Relaxed crystal structures

Cu2HfTe3 (C2/m), relaxed in r2SCAN:
{"group": "C2/m", "cell": {"a": 20.422, "b": 4.079, "c": 7.316, "beta": 98.87}, "sites": [["Cu", "4i", 0.0487, 0, 0.1493], ["Cu", "4i", 0.2859, 0, 0.5751], ["Hf", "4i", 0.3535, 0, 0.9468], ["Te", "4i", 0.0807, 0, 0.8227], ["Te", "4i", 0.2495, 0, 0.2176], ["Te", "4i", 0.4152, 0, 0.6389]]}

Cu2Be3Te4 (P-43m), relaxed in r2SCAN:
{"group": "P-43m", "cell": {"a": 5.84}, "sites": [["Cu", "1a", 0, 0, 0], ["Cu", "1b", 0.5, 0.5, 0.5], ["Be", "3c", 0, 0.5, 0.5], ["Te", "4e", 0.2482, 0.2482, 0.2482]]}

Cu2Be7Te8 (Imm2), relaxed in r2SCAN:
{"group": "Imm2", "cell": {"a": 8.104, "b": 8.183, "c": 11.496}, "sites": [["Cu", "4d", 0, 0.1431, 0.072], ["Be", "2a", 0, 0, 0.5091], ["Be", "2b", 0, 0.5, -0.0026], ["Be", "2b", 0, 0.5, 0.5042], ["Be", "8e", 0.2497, 0.2515, 0.2592], ["Te", "4c", 0.2657, 0, 0.1397], ["Te", "4c", 0.2521, 0, 0.6314], ["Te", "4d", 0, 0.2566, 0.8747], ["Te", "4d", 0, 0.2493, 0.3836]]}

Cu2Be7Te8 (P-4m2), relaxed in r2SCAN:
{"group": "P-4m2", "cell": {"a": 4.018, "c": 23.153}, "sites": [["Cu", "1a", 0, 0, 0], ["Cu", "1b", 0.5, 0.5, 0], ["Te", "2g", 0, 0.5, 0.0738], ["Be", "2f", 0.5, 0.5, 0.1352], ["Te", "2g", 0, 0.5, 0.8045], ["Be", "2e", 0, 0, 0.2565], ["Te", "2g", 0, 0.5, 0.3174], ["Be", "2f", 0.5, 0.5, 0.3783], ["Te", "2g", 0, 0.5, 0.5609], ["Be", "1d", 0, 0, 0.5]]}

Cu2Ga4Te7 (C2), relaxed in r2SCAN:
{"group": "C2", "cell": {"a": 13.395, "b": 6.034, "c": 9.455, "beta": 98.33}, "sites": [["Ga", "4c", 0.2123, 0.5, 0.1454], ["Ga", "4c", 0.9314, 0.496, 0.2876], ["Cu", "4c", 0.1418, 0.0094, 0.4233], ["Te", "4c", 0.8648, 0.7673, 0.0692], ["Te", "4c", 0.0688, 0.2376, 0.2047], ["Te", "4c", 0.2842, 0.7531, 0.3646], ["Te", "2b", 0, 0.7677, 0.5]]}

Cu2Be7Te8 (Pm), relaxed in r2SCAN:
{"group": "Pm", "cell": {"a": 4.023, "b": 4.02, "c": 23.129, "beta": 89.82}, "sites": [["Cu", "1a", 0.9807, 0, 0.9306], ["Cu", "1b", 0.5292, 0.5, 0.9299], ["Te", "1b", 0.0162, 0.5, 0.0042], ["Be", "1b", 0.5178, 0.5, 0.0656], ["Te", "1a", 0.5112, 0, 0.1259], ["Be", "1a", 0.0101, 0, 0.1869], ["Te", "1b", 0.0092, 0.5, 0.2478], ["Be", "1b", 0.5081, 0.5, 0.3086], ["Te", "1a", 0.507, 0, 0.3696], ["Be", "1a", 0.0059, 0, 0.4304], ["Te", "1b", 0.0048, 0.5, 0.4914], ["Be", "1b", 0.5037, 0.5, 0.5522], ["Te", "1a", 0.5025, 0, 0.6131], ["Be", "1a", 0.0014, 0, 0.674], ["Te", "1b", 0.0013, 0.5, 0.735], ["Be", "1b", 0.5014, 0.5, 0.7953], ["Te", "1a", 0.4808, 0, 0.8567]]}
